Relaxed structures from a DFT study of the Ga vacancy at the As core of the 90° Shockley partial in GaAs (F-43m)

They can include metastable forms and reference structures, such as a clean host or a free molecule. Learned potentials proposed many of the starting structures, and made any amorphous part.

The defect in the dipole's cell (As288Ga287, net moment 1 μB), relaxed in r2SCAN:
575
Lattice="19.6274 -19.6999 0.0151 21.968 19.6999 -0.0305 0 0 16.0337" pbc="T T T"
As 20.439 -16.826 0.012
Ga 22.727 -15.998 0.011
As 22.624 -13.544 0.006
Ga 18.016 -12.698 0.008
As 10.985 -10.254 0.014
As 17.973 -10.24 0.005
Ga 20.29 -9.428 0.004
As 20.316 -6.971 0.003
As 27.15 -7.027 -0.004
Ga 29.448 -6.271 0.012
Ga 22.631 -6.152 0.001
Ga 8.596 -6.13 0.015
As 29.382 -3.821 0.004
As 8.504 -3.668 0.017
As 22.742 -3.695 -0.003
As 36.196 -3.727 0.042
Ga 3.811 -2.876 0.016
Ga 18.181 -2.864 0
Ga 25.059 -2.864 0
As 18.524 -0.419 -0.001
Ga 27.921 0.313 0.02
Ga 1.116 0.417 0.023
As 21.152 2.873 -0.006
As 14.362 3.006 -0.007
Ga 30.643 3.59 0.008
Ga 23.494 3.696 -0.005
Ga 16.648 3.762 -0.002
As 30.627 6.081 0.017
As 16.713 6.198 0.006
As 23.594 6.154 -0.005
Ga 19.01 7.002 -0.003
Ga 25.932 6.955 0
Ga 32.956 6.957 -0.01
As 12.132 9.423 -0.01
As 25.955 9.42 -0.004
As 19.022 9.451 0.005
Ga 14.422 10.236 0.034
Ga 28.283 10.235 0.008
Ga 21.324 10.268 -0.005
As 21.279 12.724 -0.005
As 28.25 12.706 -0.007
Ga 16.666 13.518 0.014
Ga 23.585 13.538 -0.011
As 23.472 15.996 -0.016
Ga 18.841 16.821 -0.004
Ga 31.699 -3.41 0.147
As 3.463 -0.421 0.073
Ga 7.904 0.41 0.065
As 14.384 12.686 0.082
Ga 13.895 0.624 0.257
As 32.252 0.165 1.327
Ga 11.636 0.616 1.317
Ga 12.173 -6.061 1.944
As 12.233 -3.574 1.856
As 29.066 -0.548 1.946
As 34.706 -0.369 1.856
Ga 24.328 0.405 1.936
As 31.948 2.63 1.926
As 10.975 2.937 1.899
Ga 8.71 7.02 1.948
As 16.991 -16.804 2.015
Ga 19.294 -15.982 2.018
As 19.177 -13.529 2.012
As 26.052 -13.503 1.989
Ga 14.503 -12.721 2.011
Ga 21.479 -12.714 2.009
As 21.435 -10.261 2.006
As 14.478 -10.246 2.005
As 28.31 -10.249 1.99
Ga 30.62 -9.483 2.004
Ga 9.819 -9.407 2.026
Ga 16.808 -9.422 2.013
Ga 23.734 -9.438 2.007
As 30.595 -7.051 2.014
As 16.838 -6.956 2.017
As 23.751 -6.991 2.005
As 9.827 -6.911 2.014
Ga 26.051 -6.184 2.007
Ga 19.173 -6.146 2.011
As 5.024 -3.682 2.027
As 19.294 -3.687 2.015
As 26.127 -3.743 1.997
Ga 21.632 -2.857 2.002
Ga 28.396 -2.866 2.034
Ga 14.673 -2.814 1.98
Ga 35.021 -2.837 2.002
As 21.963 -0.411 1.984
Ga 17.493 0.426 2.026
Ga 39.284 0.444 1.991
As 4.245 2.872 2.001
As 17.722 2.881 2.003
As 24.665 2.855 1.98
Ga 27.063 3.628 1.979
Ga 34.261 3.626 1.963
Ga 20.032 3.704 2.001
Ga 6.497 3.759 1.962
Ga 13.218 3.829 1.972
As 27.11 6.105 1.992
As 34.147 6.106 1.982
As 13.274 6.247 2.002
As 20.134 6.161 2.001
Ga 29.466 6.889 2.037
Ga 15.577 7.003 2.009
Ga 22.448 6.983 1.998
As 15.577 9.443 2.026
As 22.476 9.443 2
As 29.475 9.391 2.008
Ga 17.869 10.263 2.008
Ga 24.795 10.258 1.998
As 17.822 12.714 2.012
As 24.762 12.722 1.996
Ga 20.112 13.537 1.999
Ga 27.082 13.552 1.999
As 19.997 15.991 1.997
Ga 22.282 16.818 1.987
As 21.973 19.277 1.991
Ga 32.855 -6.175 2.101
Ga 7.342 -2.807 2.063
As 15.195 -0.399 2.061
Ga 4.647 0.425 2.065
As 7.033 -0.35 2.203
As 32.763 -3.675 2.257
As 11.758 -0.366 3.65
Ga 27.743 0.282 3.81
Ga 11.176 -2.762 3.914
Ga 35.761 0.461 3.941
Ga 9.864 3.81 3.929
As 9.852 6.24 3.944
As 20.446 -16.822 4.022
Ga 22.734 -15.992 4.021
As 15.696 -13.524 4.016
As 22.623 -13.543 4.014
Ga 18.012 -12.707 4.016
Ga 24.912 -12.719 4.008
As 10.983 -10.288 4.018
As 17.975 -10.25 4.013
As 24.864 -10.276 4.008
Ga 27.158 -9.473 3.999
Ga 13.302 -9.399 4.002
Ga 20.29 -9.436 4.011
As 20.319 -6.98 4.01
As 27.15 -7.045 4.008
As 13.318 -6.906 3.982
Ga 29.452 -6.304 4.023
Ga 22.63 -6.154 4.008
Ga 15.673 -6.112 4.019
Ga 8.67 -6.022 4.024
As 29.42 -3.904 3.998
As 22.741 -3.702 4.004
As 36.183 -3.697 4
As 15.769 -3.643 4.029
As 8.693 -3.509 4.029
Ga 3.784 -2.887 4.021
Ga 25.055 -2.881 3.995
Ga 18.151 -2.847 4.017
As 3.454 -0.429 4.021
As 25.384 -0.445 3.951
As 38.119 -0.404 3.959
Ga 1.134 0.424 4.005
Ga 20.871 0.422 4.019
As 28.196 2.728 3.984
As 14.294 2.882 3.958
As 21.167 2.873 3.999
As 35.452 2.899 4.004
As 7.581 2.995 3.989
Ga 30.664 3.318 4.05
Ga 16.59 3.7 4.001
Ga 23.512 3.69 3.983
Ga 37.777 3.721 3.99
As 30.656 5.917 3.996
As 16.685 6.156 4.01
As 23.608 6.155 3.994
Ga 32.944 6.909 3.992
Ga 12.142 7.032 4.002
Ga 18.987 6.975 4.002
Ga 25.946 6.96 3.988
As 19.009 9.43 4.005
As 25.978 9.436 3.994
As 12.128 9.459 4.009
Ga 14.424 10.25 4.02
Ga 21.311 10.255 4.002
Ga 28.313 10.268 4
As 21.267 12.711 4.002
As 28.308 12.761 3.995
Ga 16.666 13.546 4.003
Ga 23.572 13.528 3.996
As 23.453 15.984 3.992
Ga 18.825 16.839 3.987
As 18.513 -0.402 4.069
Ga 14.059 0.413 4.051
As 14.393 12.694 4.055
Ga 31.547 -2.847 4.319
Ga 8.063 0.607 4.277
As 31.03 -0.466 4.739
Ga 10.319 0.607 5.339
As 28.809 -0.646 5.812
As 10.95 2.928 5.909
As 16.975 -16.816 6.029
Ga 19.282 -15.991 6.028
As 19.169 -13.536 6.024
As 26.049 -13.503 6.024
Ga 14.512 -12.702 6.018
Ga 21.474 -12.72 6.021
As 21.43 -10.267 6.018
As 28.31 -10.256 6.002
As 14.485 -10.234 6.005
Ga 30.609 -9.469 6.031
Ga 9.818 -9.419 6.017
Ga 16.814 -9.422 6.014
Ga 23.73 -9.444 6.01
As 16.848 -6.961 6.01
As 23.744 -6.999 6.013
As 30.599 -7.044 6.038
As 9.825 -6.921 6.023
Ga 26.046 -6.205 6.012
Ga 12.168 -6.065 6.005
Ga 19.18 -6.148 6.012
As 26.101 -3.768 6.014
As 4.999 -3.711 6.015
As 19.304 -3.692 6.009
As 12.221 -3.572 6.003
Ga 28.398 -3.036 6
Ga 21.641 -2.861 6.008
Ga 35.06 -2.907 6.023
Ga 7.307 -2.829 6.013
As 34.767 -0.456 5.957
As 21.995 -0.417 6.009
Ga 24.336 0.416 5.972
Ga 39.278 0.429 5.962
As 4.239 2.879 6.013
As 17.703 2.875 6.008
As 24.652 2.863 5.989
Ga 27.032 3.645 5.961
Ga 13.24 3.729 5.969
Ga 20.027 3.695 5.998
Ga 34.248 3.688 6.035
Ga 6.503 3.758 6.019
As 27.105 6.114 5.987
As 34.162 6.149 6.006
As 13.262 6.176 5.989
As 20.129 6.156 6.005
Ga 29.469 6.871 5.979
Ga 8.712 7.009 5.965
Ga 15.555 6.991 6.008
Ga 22.447 6.973 5.996
As 15.563 9.439 6.022
As 22.472 9.433 6.002
As 29.476 9.379 5.99
Ga 24.791 10.244 5.996
Ga 17.861 10.253 6.003
As 17.818 12.702 5.997
As 24.752 12.707 5.997
Ga 20.106 13.539 6.002
Ga 27.07 13.529 5.991
As 19.988 15.995 5.992
Ga 22.277 16.823 5.994
As 21.996 19.286 5.983
Ga 32.882 -6.237 6.088
As 32.838 -3.811 6.145
Ga 14.632 -2.786 6.055
As 6.768 -0.411 6.098
Ga 4.479 0.421 6.053
Ga 17.328 0.43 6.067
As 31.954 2.758 6.148
As 14.931 -0.333 6.194
Ga 32.479 0.334 6.485
As 10.196 -0.395 7.656
Ga 10.816 -2.79 7.914
Ga 27.896 0.384 7.903
Ga 35.917 0.387 7.915
Ga 9.878 3.777 7.927
As 20.442 -16.826 8.032
Ga 22.73 -15.994 8.03
As 15.685 -13.53 8.027
As 22.629 -13.539 8.024
Ga 18.004 -12.708 8.028
Ga 24.909 -12.678 8.017
As 10.981 -10.263 8.032
As 17.968 -10.248 8.024
As 24.879 -10.237 8.016
Ga 13.311 -9.421 8.012
Ga 20.287 -9.432 8.021
Ga 27.182 -9.435 8.006
As 20.316 -6.973 8.022
As 27.196 -6.991 8.015
As 13.348 -6.945 7.989
Ga 22.633 -6.151 8.018
Ga 29.5 -6.196 8.038
Ga 8.595 -6.133 8.026
Ga 15.695 -6.14 8.016
As 36.21 -3.778 8.011
As 8.502 -3.67 8.031
As 15.82 -3.682 8.012
As 22.747 -3.692 8.019
As 29.56 -3.748 8.032
Ga 3.807 -2.878 8.031
Ga 18.179 -2.863 8.016
Ga 25.068 -2.865 8.011
As 18.53 -0.418 8.013
As 25.494 -0.427 7.951
As 38.224 -0.43 7.986
Ga 20.861 0.426 7.992
As 28.198 2.828 7.976
As 35.454 2.828 8.025
As 7.635 2.882 7.999
As 21.156 2.875 8.004
As 14.362 3.006 8.006
Ga 23.5 3.696 7.991
Ga 37.761 3.712 8.012
Ga 16.648 3.767 8.008
As 30.615 6.075 8.026
As 9.845 6.208 7.962
As 16.711 6.204 8.012
As 23.598 6.154 8.002
Ga 25.937 6.949 7.995
Ga 32.944 6.945 8.008
Ga 12.143 6.988 7.992
Ga 19.008 7.007 8.008
As 12.134 9.417 8.001
As 25.956 9.415 8.002
As 19.017 9.457 8.012
Ga 14.424 10.23 8.037
Ga 28.288 10.219 7.998
Ga 21.321 10.268 8.006
As 21.273 12.724 8.007
As 28.252 12.695 7.996
Ga 16.677 13.485 8.01
Ga 23.581 13.536 8.003
As 23.466 15.994 7.999
Ga 18.836 16.806 8.006
As 3.463 -0.423 8.095
Ga 1.117 0.416 8.051
Ga 7.905 0.409 8.081
Ga 30.602 3.586 8.063
As 14.391 12.669 8.076
Ga 31.872 -3 8.235
Ga 13.895 0.624 8.27
As 32.44 -0.628 8.8
Ga 11.636 0.615 9.332
As 34.731 -0.61 9.816
As 12.233 -3.572 9.872
Ga 24.318 0.42 9.948
As 10.975 2.935 9.914
As 16.991 -16.817 10.034
Ga 19.293 -15.986 10.035
As 19.175 -13.533 10.028
As 26.05 -13.507 10.005
Ga 14.473 -12.747 10.031
Ga 21.478 -12.713 10.025
As 14.465 -10.263 10.024
As 21.438 -10.259 10.022
As 28.307 -10.26 10.005
Ga 30.615 -9.508 10.017
Ga 9.818 -9.398 10.037
Ga 16.798 -9.433 10.029
Ga 23.739 -9.432 10.021
As 30.602 -7.085 10.024
As 16.833 -6.964 10.034
As 23.762 -6.981 10.02
As 9.826 -6.905 10.028
Ga 19.168 -6.15 10.026
Ga 26.067 -6.173 10.014
Ga 12.172 -6.058 9.959
As 5.023 -3.689 10.04
As 19.289 -3.689 10.031
As 26.154 -3.719 10.014
Ga 35.097 -3.028 10.044
Ga 21.625 -2.855 10.014
Ga 28.46 -2.934 10.022
Ga 14.672 -2.812 9.995
As 28.797 -0.484 9.989
As 21.959 -0.408 10.001
Ga 17.494 0.431 10.037
Ga 39.259 0.428 10.014
As 4.248 2.868 10.017
As 17.723 2.886 10.015
As 24.645 2.867 9.997
Ga 34.155 3.564 10.023
Ga 20.035 3.709 10.013
Ga 27.025 3.653 10.002
Ga 6.498 3.755 9.977
Ga 13.219 3.826 9.987
As 27.097 6.124 10.007
As 34.107 6.068 10.007
As 13.275 6.242 10.016
As 20.133 6.167 10.014
Ga 29.443 6.93 10.03
Ga 8.707 7.011 9.963
Ga 15.58 6.997 10.022
Ga 22.45 6.983 10.01
As 15.58 9.432 10.034
As 22.474 9.443 10.012
As 29.467 9.418 10.016
Ga 17.87 10.256 10.025
Ga 24.796 10.254 10.009
As 17.822 12.704 10.029
As 24.76 12.718 10.008
Ga 20.111 13.53 10.017
Ga 27.082 13.544 10.007
As 19.993 15.983 10.013
Ga 22.277 16.813 10.004
As 21.958 19.271 10.013
Ga 32.88 -6.288 10.132
Ga 7.341 -2.81 10.077
As 15.195 -0.397 10.075
Ga 4.65 0.421 10.083
As 31.715 2.754 10.129
As 7.035 -0.353 10.219
As 32.841 -3.863 10.268
Ga 31.044 0.378 10.54
As 11.759 -0.365 11.666
Ga 11.176 -2.76 11.93
Ga 27.649 0.384 11.94
Ga 9.864 3.804 11.945
As 20.454 -16.826 12.033
Ga 22.739 -15.993 12.035
As 15.681 -13.543 12.029
As 22.624 -13.544 12.029
Ga 18.002 -12.718 12.029
Ga 24.912 -12.721 12.023
As 10.982 -10.262 12.035
As 17.97 -10.259 12.028
As 24.864 -10.277 12.023
Ga 27.158 -9.479 12.013
Ga 13.303 -9.389 12.018
Ga 20.287 -9.44 12.025
As 20.317 -6.982 12.024
As 27.15 -7.047 12.019
As 13.319 -6.899 11.998
Ga 29.46 -6.338 12.023
Ga 22.629 -6.153 12.019
Ga 15.674 -6.109 12.035
Ga 8.67 -6.018 12.04
As 29.447 -3.925 12.006
As 22.738 -3.698 12.014
As 15.767 -3.64 12.045
As 8.693 -3.507 12.045
Ga 3.785 -2.893 12.035
Ga 25.051 -2.876 12.006
Ga 18.148 -2.844 12.031
As 3.454 -0.434 12.036
As 25.337 -0.425 11.99
As 38.058 -0.425 11.969
Ga 1.132 0.418 12.018
Ga 20.862 0.427 12.034
Ga 35.652 0.407 11.972
As 28.155 2.814 12.033
As 14.295 2.883 11.975
As 21.161 2.878 12.017
As 35.424 2.857 12.012
As 7.582 2.99 12.005
Ga 16.593 3.701 12.017
Ga 23.504 3.698 12.01
Ga 37.76 3.698 11.996
As 9.851 6.231 11.959
As 16.686 6.157 12.028
As 23.604 6.16 12.013
Ga 32.944 6.945 12.012
Ga 12.142 7.017 12.019
Ga 18.989 6.976 12.022
Ga 25.942 6.968 12.016
As 12.13 9.44 12.023
As 19.008 9.431 12.028
As 25.974 9.442 12.014
Ga 21.312 10.252 12.021
Ga 28.305 10.281 12.018
As 21.267 12.709 12.021
As 28.306 12.769 12.011
Ga 16.683 13.5 12.049
Ga 23.573 13.523 12.013
As 23.453 15.98 12.008
Ga 18.838 16.825 12.015
As 36.217 -3.752 12.078
As 18.507 -0.399 12.084
Ga 14.06 0.414 12.067
Ga 30.569 3.614 12.103
As 30.601 6.097 12.064
Ga 14.439 10.194 12.052
As 14.422 12.621 12.085
Ga 31.631 -2.995 12.252
Ga 8.065 0.603 12.293
As 31.151 -0.609 12.911
Ga 10.321 0.605 13.358
As 28.823 -0.629 13.822
As 10.95 2.927 13.927
As 16.987 -16.82 14.025
Ga 19.291 -15.993 14.032
As 19.17 -13.538 14.036
As 26.047 -13.508 14.04
Ga 14.517 -12.697 14.031
Ga 21.474 -12.722 14.034
As 21.428 -10.267 14.032
As 28.305 -10.266 14.017
As 14.487 -10.229 14.019
Ga 30.608 -9.492 14.042
Ga 9.819 -9.403 14.041
Ga 16.816 -9.42 14.029
Ga 23.728 -9.446 14.024
As 16.848 -6.96 14.024
As 23.738 -6.999 14.026
As 9.826 -6.909 14.042
Ga 26.04 -6.207 14.019
Ga 12.17 -6.058 14.022
Ga 19.18 -6.148 14.027
As 26.083 -3.764 14.021
As 5.001 -3.711 14.033
As 19.301 -3.692 14.022
As 12.222 -3.567 14.02
Ga 28.374 -3.028 13.956
Ga 21.637 -2.861 14.023
Ga 7.309 -2.829 14.031
As 34.713 -0.457 14.045
As 21.973 -0.416 14.029
Ga 24.303 0.428 14.021
Ga 39.257 0.423 13.963
As 4.239 2.876 14.028
As 17.702 2.876 14.027
As 24.636 2.872 14.023
Ga 13.24 3.727 13.989
Ga 20.025 3.695 14.02
Ga 27.01 3.66 14.037
Ga 34.237 3.706 14.031
Ga 6.503 3.754 14.035
As 27.092 6.131 14.028
As 13.263 6.174 14.01
As 20.129 6.155 14.025
As 34.163 6.165 14.015
Ga 8.711 7 13.979
Ga 15.56 6.978 14.037
Ga 22.446 6.973 14.02
As 22.472 9.434 14.023
As 29.463 9.431 14.032
Ga 17.865 10.246 14.037
Ga 24.792 10.246 14.02
As 17.825 12.698 14.05
As 24.753 12.708 14.016
Ga 20.112 13.536 14.026
Ga 27.071 13.53 14.013
As 19.996 15.994 14.022
Ga 22.284 16.822 14.014
As 21.984 19.283 13.989
As 30.591 -7.066 14.051
Ga 32.891 -6.313 14.096
As 32.866 -3.862 14.144
Ga 35.08 -2.899 14.078
Ga 14.632 -2.783 14.072
As 6.769 -0.412 14.115
Ga 4.481 0.418 14.066
Ga 17.326 0.431 14.085
As 31.92 2.824 14.088
Ga 29.434 6.949 14.054
As 15.571 9.422 14.063
As 14.929 -0.331 14.212
Ga 32.497 0.476 14.744
As 10.196 -0.394 15.675
Ga 10.817 -2.789 15.933
Ga 35.94 0.434 15.949
Ga 9.878 3.778 15.946
As 15.701 -13.513 16.037
Ga 24.903 -12.689 16.033
As 24.864 -10.251 16.032
Ga 27.166 -9.463 16.021
Ga 13.316 -9.415 16.027
As 13.351 -6.941 16.005
Ga 15.698 -6.138 16.032
As 15.821 -3.68 16.029
As 25.493 -0.434 15.959
As 38.232 -0.419 16.004
Ga 20.852 0.425 16.018
As 28.231 2.786 15.998
As 7.634 2.884 16.017
As 35.499 2.873 15.993
Ga 37.799 3.733 16.004
As 9.846 6.21 15.98
Ga 12.143 6.991 16.012
